Relaxed structures: amorphous Ni84Ta16

A learned potential made each cell by melting and quenching, and DFT then relaxed it at 0 K.

A cell of the glass, with its volume free (Ni84Ta16), relaxed in r2SCAN:
100
Lattice="10.5384 0 0 0 10.5384 0 0 0 10.5384" pbc="T T T"
Ni 1.385 3.583 0.036
Ni 3.757 3.756 0.191
Ni 0.155 5.852 0.275
Ni 4.718 5.978 0.378
Ni 10.163 9.527 0.354
Ni 9.587 2.903 0.639
Ta 8.896 7.449 0.812
Ni 1.342 7.948 0.906
Ni 7.843 9.907 0.91
Ta 3.044 1.201 1.062
Ni 6.097 4.02 1.096
Ni 3.522 9.098 1.186
Ni 8.556 4.888 1.304
Ni 5.527 10.507 1.316
Ta 7.269 1.834 1.595
Ta 2.501 5.867 1.6
Ni 6.684 6.345 1.632
Ni 9.562 0.786 1.789
Ni 0.844 2.182 2.068
Ni 1.324 10.17 2.093
Ni 0.282 4.464 2.201
Ni 2.693 3.573 2.307
Ni 4.607 7.313 2.28
Ni 4.765 2.369 2.442
Ni 6.728 8.595 2.442
Ni 4.747 4.915 2.74
Ni 0.25 6.929 2.806
Ni 9.347 9.148 2.901
Ni 3.859 10.417 3.115
Ni 9.152 2.947 3.2
Ni 8.41 6.854 3.207
Ni 7.361 4.656 3.319
Ta 2.542 8.22 3.31
Ni 2.519 1.629 3.607
Ni 6.105 0.108 3.658
Ni 8.327 0.741 3.844
Ni 1.863 5.231 3.849
Ni 0.202 0.889 3.946
Ni 6.566 2.52 3.969
Ni 6.233 6.704 3.951
Ni 4.936 8.617 4.214
Ni 0.963 3.15 4.324
Ni 0.788 9.256 4.381
Ta 9.874 5.164 4.529
Ni 3.818 6.315 4.543
Ni 3.584 3.713 4.566
Ni 4.557 1.486 4.827
Ta 7.491 8.816 4.861
Ni 9.719 7.702 4.955
Ni 5.73 4.833 5.12
Ni 1.408 6.937 5.205
Ni 2.619 10.534 5.244
Ni 7.789 3.761 5.503
Ni 9.467 10.132 5.561
Ta 9.645 2.25 5.677
Ni 7.887 6.328 5.907
Ni 3.192 8.345 5.892
Ta 6.889 1.019 6.022
Ni 4.885 10.031 6.103
Ni 1.341 4.482 6.328
Ta 5.394 7.113 6.291
Ta 2.882 2.333 6.515
Ni 5.526 2.95 6.475
Ni 0.811 0.767 6.639
Ni 3.954 4.842 6.677
Ni 0.787 8.784 6.727
Ni 10.398 6.536 6.897
Ni 9.457 4.429 7.069
Ni 8.931 8.363 7.142
Ni 6.823 9.48 7.364
Ta 2.431 6.684 7.501
Ni 8.77 0.342 7.626
Ta 6.871 4.806 7.672
Ni 8.041 2.555 7.754
Ta 2.695 9.961 7.818
Ni 4.847 1.124 7.905
Ni 4.722 8.571 8.079
Ni 6.945 7.305 8.277
Ni 2.582 3.875 8.417
Ta 0.195 2.554 8.479
Ni 0.596 5.119 8.622
Ni 4.767 6.112 8.606
Ni 4.961 3.526 8.7
Ni 0.151 10.171 8.656
Ni 9.073 6.582 8.904
Ni 2.661 1.629 9.126
Ni 0.686 7.762 9.066
Ni 8.378 9.017 9.315
Ni 9.058 4.331 9.438
Ni 6.644 0.245 9.491
Ni 3.24 7.911 9.745
Ni 2.518 5.709 9.809
Ni 4.295 10.296 9.763
Ni 8.837 1.026 9.894
Ni 7.252 2.999 9.897
Ni 7.025 5.618 10.004
Ni 1.93 9.861 10.176
Ni 5.186 1.902 10.413
Ta 5.856 8.285 10.429
Ni 0.644 1.207 10.498

A cell of the glass, with its volume free (Ni84Ta16), relaxed in r2SCAN:
100
Lattice="10.5349 0 0 0 10.5349 0 0 0 10.5349" pbc="T T T"
Ni 6.714 9.756 0.037
Ni 6.477 1.768 0.072
Ni 0.901 8.274 0.097
Ni 8.522 3.001 0.176
Ta 3.028 7.139 0.594
Ta 9.145 9.315 0.593
Ta 1.816 3.776 0.682
Ni 4.229 2.634 0.779
Ni 7.818 5.091 0.975
Ni 9.619 6.925 1.144
Ni 8.282 1.009 1.375
Ni 2.255 1.363 1.388
Ni 3.912 4.96 1.354
Ni 3.055 9.564 1.396
Ni 1.114 5.897 1.453
Ni 0.59 10.249 1.564
Ni 5.844 6.106 1.735
Ni 10.469 2.343 1.8
Ta 5.473 8.532 1.839
Ni 5.744 0.529 1.878
Ni 9.674 4.539 2.031
Ta 6.068 3.165 2.271
Ni 7.759 7.399 2.442
Ni 1.321 8.025 2.455
Ni 7.604 9.752 2.715
Ni 3.183 3.231 2.844
Ni 8.371 2.838 2.908
Ni 9.699 0.648 3.242
Ni 0.926 4.085 3.335
Ni 7.413 5.205 3.27
Ni 3.528 8.285 3.327
Ta 3.873 0.769 3.362
Ni 10.313 6.35 3.38
Ta 2.658 5.931 3.588
Ni 1.346 1.819 3.673
Ni 4.929 4.793 3.669
Ta 9.745 8.747 3.721
Ni 1.602 9.994 3.747
Ni 6.509 1.257 4.024
Ni 5.534 7.003 3.972
Ni 5.675 9.5 4.227
Ni 9.238 4.439 4.579
Ni 4.578 2.68 4.768
Ni 6.864 3.471 4.776
Ni 7.566 8.018 4.795
Ni 8.208 10.377 4.943
Ni 8.904 2.098 5.048
Ni 1.214 7.774 4.954
Ni 2.514 3.799 5.083
Ni 3.435 9.603 5.194
Ni 0.723 5.407 5.314
Ni 0.128 0.461 5.403
Ni 7.191 5.678 5.547
Ni 9.37 6.72 5.518
Ni 2.474 1.224 5.634
Ni 3.537 7.3 5.592
Ni 4.946 0.653 6.024
Ni 4.499 5.097 5.974
Ta 0.32 3.024 6.145
Ni 5.764 7.317 6.331
Ni 9.466 8.979 6.4
Ni 7.198 1.429 6.474
Ni 6.786 9.478 6.565
Ni 8.232 3.88 6.737
Ta 1.591 9.543 6.747
Ni 5.715 3.113 6.805
Ta 2.236 5.659 7.091
Ta 3.311 2.864 7.237
Ni 4.356 9.045 7.249
Ni 9.241 0.705 7.278
Ni 0.415 7.367 7.306
Ni 8.06 6.897 7.503
Ni 10.114 5.164 7.604
Ni 1.082 1.299 7.797
Ta 6.044 5.235 7.941
Ni 3.426 0.467 8.028
Ni 4.078 6.817 8.029
Ta 5.964 0.336 8.403
Ni 9.601 2.87 8.452
Ni 6.131 8.098 8.495
Ni 7.225 2.747 8.593
Ni 1.26 3.761 8.592
Ni 8.208 9.112 8.63
Ni 2.292 8.226 8.656
Ni 10.512 9.64 8.744
Ni 4.89 2.559 9.017
Ni 8.181 4.944 9.07
Ni 3.502 4.619 9.326
Ni 9.728 7.235 9.295
Ni 8.415 0.782 9.494
Ni 1.384 6.114 9.454
Ni 2.599 2.079 9.604
Ni 4.352 8.804 9.828
Ni 2.025 10.298 9.899
Ta 0.152 1.398 10.139
Ni 5.082 6.415 10.08
Ta 7.446 7.077 10.234
Ni 5.961 4.22 10.349
Ni 10.188 4.718 10.257
Ni 4.343 0.506 10.417

A cell of the glass, with its volume free (Ni84Ta16), relaxed in r2SCAN:
100
Lattice="10.5384 0 0 0 10.5384 0 0 0 10.5384" pbc="T T T"
Ta 6.441 3.08 0.109
Ta 2.226 4.56 0.119
Ni 0.185 8.559 0.142
Ni 1.231 0.233 0.402
Ni 4.363 7.157 0.449
Ni 2.64 8.785 0.429
Ni 2.657 2.039 0.934
Ta 9.46 0.547 1.046
Ni 0.416 2.54 0.97
Ni 6.886 7.364 1.012
Ni 4.929 1.35 1.087
Ta 5.275 9.347 1.169
Ni 8.413 5.441 1.276
Ni 1.641 6.824 1.339
Ni 4.268 3.589 1.554
Ni 7.166 0.702 1.702
Ni 8.506 2.964 1.727
Ni 0.109 4.761 1.731
Ni 6.077 5.179 1.743
Ni 8.753 8.862 1.79
Ni 3.218 10.49 1.947
Ni 3.575 5.759 2.182
Ni 10.021 7.029 2.165
Ni 2.078 3.697 2.493
Ta 0.912 9.201 2.48
Ni 6.184 2.75 2.602
Ni 3.146 8.105 2.748
Ni 5.359 7.289 2.832
Ni 1.26 1.182 2.859
Ni 7.713 6.863 3.238
Ni 5.401 0.506 3.295
Ni 7.033 9.243 3.323
Ni 3.63 2.065 3.407
Ni 9.195 0.046 3.515
Ta 10.32 2.995 3.547
Ni 9.508 5.34 3.717
Ta 1.417 5.923 3.734
Ni 7.277 4.456 3.819
Ni 8.002 1.984 3.935
Ta 4.587 4.424 3.968
Ni 2.832 10.18 4.116
Ta 9.486 8.147 4.487
Ta 4.902 9.007 4.608
Ni 2.158 3.65 4.741
Ni 3.685 6.726 4.695
Ni 1.708 8.135 4.829
Ni 0.582 10.262 4.815
Ni 6.074 6.32 4.938
Ni 5.961 2.632 5.007
Ni 6.85 0.296 5.412
Ni 2.074 1.439 5.39
Ni 4.423 0.922 5.458
Ni 9.989 1.751 5.593
Ni 8.37 6.058 5.598
Ni 10.496 4.325 5.728
Ni 7.163 8.389 5.657
Ta 8.099 3.506 5.987
Ni 0.203 6.631 6.102
Ni 9.057 10.051 6.088
Ni 3.991 3.141 6.247
Ni 2.235 5.404 6.235
Ni 4.568 5.364 6.449
Ni 2.734 9.758 6.473
Ni 4.878 7.765 6.727
Ni 0.495 8.921 6.74
Ni 1.659 3.093 6.958
Ni 5.101 10.029 7.107
Ni 8.868 7.834 7.229
Ni 0.75 0.731 7.339
Ni 6.018 1.821 7.321
Ni 2.489 7.471 7.258
Ni 8.484 1.347 7.43
Ta 6.745 6.272 7.447
Ni 10.042 3.108 7.743
Ta 3.348 1.22 7.789
Ni 9.121 5.49 7.907
Ta 7.28 9.726 7.936
Ni 5.532 4.071 8.148
Ni 3.208 4.323 8.278
Ni 7.703 3.454 8.416
Ni 0.944 5.016 8.367
Ni 0.282 7.412 8.446
Ni 4.388 6.434 8.601
Ni 9.645 9.717 8.733
Ni 3.97 8.841 8.845
Ni 1.672 9.534 8.817
Ni 1.628 2.621 9.265
Ni 6.114 7.893 9.336
Ni 10.249 1.38 9.395
Ni 5.649 0.482 9.469
Ni 2.275 6.897 9.567
Ni 7.894 1.323 9.721
Ni 4.156 2.615 9.699
Ni 7.063 5.44 9.81
Ta 8.641 7.455 9.821
Ta 9.503 3.892 10.039
Ni 3.404 0.288 10.056
Ni 4.696 4.931 10.264
Ni 0.045 6.078 10.329
Ni 7.501 9.618 10.451

A cell of the glass, with its volume free (Ni84Ta16), relaxed in r2SCAN:
100
Lattice="10.5297 0 0 0 10.5297 0 0 0 10.5297" pbc="T T T"
Ni 6.673 0.644 0.103
Ta 8.783 3.128 0.141
Ni 4.573 1.524 0.158
Ni 7.855 7.226 0.245
Ni 2.28 0.81 0.448
Ni 1.605 5.198 0.461
Ta 3.786 7.67 0.635
Ni 6.149 8.758 0.739
Ni 0.8 3.03 0.948
Ni 8.514 9.542 0.856
Ta 5.651 3.753 1.07
Ni 5.848 6.361 1.204
Ni 1.831 9.121 1.225
Ta 9.977 7.667 1.542
Ni 4.233 10.076 1.464
Ta 10.473 0.745 1.631
Ni 3.74 5.209 1.566
Ni 7.922 5.089 1.671
Ni 3.234 2.646 1.834
Ni 8.013 1.464 1.895
Ni 0.012 5.275 2.121
Ni 1.864 6.877 2.05
Ni 6.634 10.091 2.431
Ni 5.527 1.738 2.484
Ni 9.458 3.317 2.561
Ni 7.588 7.714 2.632
Ni 2.29 0.365 2.736
Ni 5.243 8.074 2.883
Ni 2.102 4.544 3.007
Ni 8.94 9.99 3.139
Ni 1.067 2.429 3.251
Ni 3.044 8.617 3.316
Ni 0.715 8.915 3.275
Ni 4.608 4.005 3.461
Ni 6.173 5.831 3.522
Ta 7.202 3.476 3.611
Ni 8.828 5.824 3.703
Ni 3.605 6.334 3.76
Ni 4.69 10.44 3.794
Ni 3.24 1.996 4.102
Ni 0.361 0.41 4.224
Ni 7.313 1.008 4.19
Ta 0.904 6.643 4.279
Ni 9.218 8.044 4.386
Ni 0.241 4.302 4.514
Ni 9.425 2.182 4.637
Ta 6.936 9.224 4.793
Ni 5.354 2.145 4.86
Ni 4.679 8.385 5.177
Ta 2.614 10.295 5.197
Ta 2.808 4.06 5.381
Ni 8.599 4.345 5.491
Ni 9.089 10.493 5.546
Ni 1.182 2.079 5.639
Ni 5.881 4.373 5.618
Ta 7.137 6.489 5.718
Ni 2.522 7.858 5.769
Ni 0.364 9.003 5.791
Ni 4.371 6.17 5.985
Ni 5.345 0.18 6.096
Ni 9.697 6.408 6.115
Ni 7.572 2.373 6.159
Ni 3.464 1.742 6.561
Ni 1.681 5.87 6.563
Ni 8.499 8.47 6.707
Ni 0.051 4.12 6.824
Ni 7.466 0.161 7.121
Ni 5.537 2.637 7.111
Ni 5.942 8.343 7.242
Ni 1.442 0.276 7.351
Ta 9.769 1.827 7.384
Ni 3.689 9.618 7.35
Ni 3.872 4.323 7.602
Ni 1.826 2.907 7.786
Ni 5.876 5.531 7.802
Ni 1.098 8.131 7.806
Ta 8.22 4.393 7.881
Ni 9.832 9.966 7.952
Ta 3.628 7.237 8.085
Ni 10.372 6.072 8.285
Ni 7.898 6.791 8.268
Ni 5.503 0.789 8.453
Ni 7.481 2.105 8.656
Ni 3.159 1.049 8.795
Ni 2.059 5.389 8.782
Ta 7.383 9.329 9.097
Ni 0.109 3.844 9.209
Ni 5.499 3.339 9.25
Ni 5.797 7.292 9.43
Ni 9.591 8.004 9.37
Ni 2.416 9.349 9.39
Ni 0.667 1.532 9.459
Ni 4.734 9.5 9.578
Ni 4.351 5.422 9.824
Ni 9.001 0.769 9.871
Ni 7.051 5.109 9.948
Ta 2.894 3.289 9.975
Ni 1.301 7.343 10.116
Ni 0.268 9.76 10.183
Ni 9.541 5.63 10.402

A cell of the glass, with its volume free (Ni84Ta16), relaxed in r2SCAN:
100
Lattice="10.5406 0 0 0 10.5406 0 0 0 10.5406" pbc="T T T"
Ni 1.029 6.853 0.058
Ni 2.849 5.177 0.343
Ni 3.514 7.629 0.341
Ni 1.611 9.199 0.256
Ni 9.465 10.121 0.28
Ni 6.852 10.067 0.738
Ni 5.86 1.593 0.788
Ni 8.757 3.726 0.999
Ta 3.878 10.149 0.968
Ni 4.682 3.853 1.074
Ni 2.137 2.555 1.191
Ni 0.67 4.741 1.417
Ta 9.317 6.41 1.369
Ni 0.693 0.579 1.649
Ta 6.268 7.636 1.611
Ni 10.509 8.504 1.699
Ni 6.845 5.221 1.961
Ni 4.389 5.981 2.032
Ta 8.558 1.04 2.098
Ta 1.935 6.855 2.28
Ni 0.009 2.747 2.428
Ni 8.359 8.99 2.374
Ni 6.806 2.852 2.504
Ni 1.952 9.424 2.63
Ta 4.294 2.074 2.704
Ni 2.666 4.259 2.695
Ni 4.123 8.239 2.78
Ni 6.119 0.293 2.887
Ni 9.265 4.681 3.127
Ni 2.024 1.86 3.515
Ni 5.036 4.205 3.63
Ni 8.005 6.664 3.571
Ni 3.752 10.394 3.66
Ni 6.542 8.632 3.812
Ni 10.476 6.676 3.878
Ni 10.404 1.026 3.963
Ni 10.305 9.201 3.954
Ni 8.698 2.608 4.11
Ni 5.701 6.428 4.07
Ni 3.351 6.035 4.159
Ni 7.218 4.423 4.327
Ni 8.104 10.477 4.34
Ta 0.782 4.085 4.491
Ni 1.975 7.997 4.506
Ni 3.181 3.752 4.934
Ni 1.692 10.36 4.922
Ta 6.495 1.971 4.988
Ni 4.171 8.154 5.127
Ni 5.555 10.176 5.15
Ni 3.922 1.575 5.268
Ni 9.295 5.219 5.515
Ta 8.748 7.996 5.458
Ni 1.483 2.009 5.841
Ni 1.651 5.992 5.86
Ni 6.224 7.903 5.952
Ni 7.073 5.867 6.118
Ta 9.882 0.281 6.192
Ni 9.639 2.728 6.216
Ni 0.593 8.654 6.203
Ta 4.421 5.837 6.413
Ni 3.456 10.124 6.433
Ni 4.97 3.372 6.626
Ni 7.463 3.613 6.62
Ni 7.427 9.793 6.599
Ni 2.79 7.904 7.042
Ni 5.471 0.843 7.087
Ni 2.534 3.91 7.111
Ni 10.325 6.753 7.124
Ni 0.241 4.458 7.328
Ni 7.888 1.394 7.386
Ni 5.183 9.066 7.625
Ni 1.399 10.435 7.595
Ta 3.199 1.672 7.909
Ni 8.613 5.397 7.888
Ni 9.308 8.87 7.879
Ni 0.596 2.19 8.007
Ni 6.221 5.055 8.202
Ta 7.149 7.478 8.243
Ta 1.984 5.923 8.517
Ni 4.37 6.915 8.597
Ni 9.719 0.528 8.728
Ta 6.075 2.512 8.721
Ni 8.803 3.213 8.703
Ni 1.01 8.331 8.664
Ni 4.125 4.311 8.941
Ni 7.361 10.05 8.92
Ni 3.251 9.325 9.013
Ni 9.646 7.063 9.326
Ni 5.145 0.26 9.428
Ni 1.89 3.495 9.488
Ni 10.283 4.816 9.743
Ni 1.806 0.811 9.847
Ni 5.546 8.522 9.949
Ni 7.798 5.748 10.141
Ni 8.003 1.51 10.183
Ni 3.843 2.114 10.241
Ni 5.445 5.934 10.424
Ta 10.427 2.28 10.473
Ni 6.703 3.773 10.524
Ni 8.048 8.233 10.484

A cell of the glass, with its volume free (Ni84Ta16), relaxed in r2SCAN:
100
Lattice="10.5303 0 0 0 10.5303 0 0 0 10.5303" pbc="T T T"
Ta 2.853 2.305 0.07
Ni 4.995 3.541 0.21
Ni 3.235 6.673 0.205
Ni 8.756 9.4 0.238
Ni 6.175 9.495 0.183
Ni 7.488 4.074 0.361
Ni 7.468 6.781 0.386
Ta 9.865 5.107 0.642
Ni 1.825 4.467 0.704
Ni 3.849 8.962 0.745
Ni 0.236 2.607 0.784
Ta 8.382 1.628 0.87
Ni 0.097 0.052 1.163
Ni 5.419 7.399 1.335
Ni 4.228 0.608 1.535
Ni 3.742 5.118 1.815
Ni 1.332 6.516 1.758
Ni 6.604 0.243 2.004
Ni 6.299 2.648 1.968
Ni 9.964 8.125 1.977
Ni 1.926 8.947 2.034
Ni 1.923 1.202 2.144
Ni 7.402 8.472 2.137
Ta 6.227 5.104 2.179
Ni 3.89 2.839 2.418
Ni 8.425 6.258 2.436
Ni 8.682 3.802 2.541
Ni 8.899 10.183 2.661
Ni 3.634 7.278 2.781
Ni 10.219 1.773 2.948
Ta 1.435 3.575 2.951
Ni 4.992 9.268 3.019
Ni 7.901 1.696 3.396
Ni 10.373 5.419 3.466
Ni 6.182 7.089 3.615
Ta 0.687 10.073 3.802
Ni 0.88 7.585 3.913
Ni 3.129 0.615 4.007
Ta 5.385 1.415 4.019
Ni 4.628 4.803 3.991
Ni 2.401 5.695 3.956
Ni 7.134 9.956 4.237
Ni 6.794 3.662 4.253
Ta 8.847 7.993 4.257
Ni 2.994 8.845 4.36
Ni 3.238 2.968 4.74
Ni 8.17 5.592 4.74
Ni 9.283 0.53 4.903
Ta 9.411 3.29 4.966
Ni 1.119 1.832 5.058
Ni 4.49 7.239 5.326
Ni 1.207 4.244 5.407
Ni 5.078 9.834 5.393
Ni 7.261 1.75 5.648
Ni 6.069 5.49 5.749
Ni 10.39 6.178 5.739
Ni 6.758 7.976 5.683
Ni 10.363 8.82 6.043
Ni 1.946 10.26 5.955
Ni 5.264 3.096 6.057
Ni 3.617 5.1 6.075
Ta 2.092 7.298 6.109
Ni 3.842 1.123 6.405
Ta 7.935 10.025 6.701
Ni 7.815 4.094 6.807
Ni 10.507 0.574 6.87
Ni 3.578 9.034 7.005
Ni 2.706 3.206 7.084
Ta 8.494 6.833 7.109
Ni 0.184 2.939 7.164
Ni 6.045 1.077 7.522
Ni 8.606 1.855 7.546
Ni 1.646 5.246 7.516
Ni 5.811 9.196 7.591
Ni 6.059 6.855 7.685
Ni 0.437 7.365 7.891
Ta 5.399 4.518 8.011
Ni 3.702 6.553 7.953
Ni 9.908 5.086 8.142
Ni 1.314 9.635 8.142
Ni 2.155 1.293 8.264
Ni 9.52 9.213 8.4
Ni 4.346 2.355 8.576
Ni 6.928 2.826 8.928
Ni 7.625 5.338 8.942
Ni 7.429 8.27 8.998
Ni 2.776 8.282 9.131
Ta 4.278 10.403 9.113
Ni 7.668 0.267 9.185
Ni 1.09 3.467 9.222
Ta 10.401 0.926 9.305
Ni 3.25 4.603 9.304
Ni 9.217 3.203 9.446
Ni 5.042 7.915 9.475
Ni 9.358 7.038 9.646
Ni 1.156 6.051 9.686
Ni 5.453 5.715 10.147
Ni 5.83 1.352 10.413
Ta 0.705 8.395 10.4
Ni 2.16 10.473 10.473
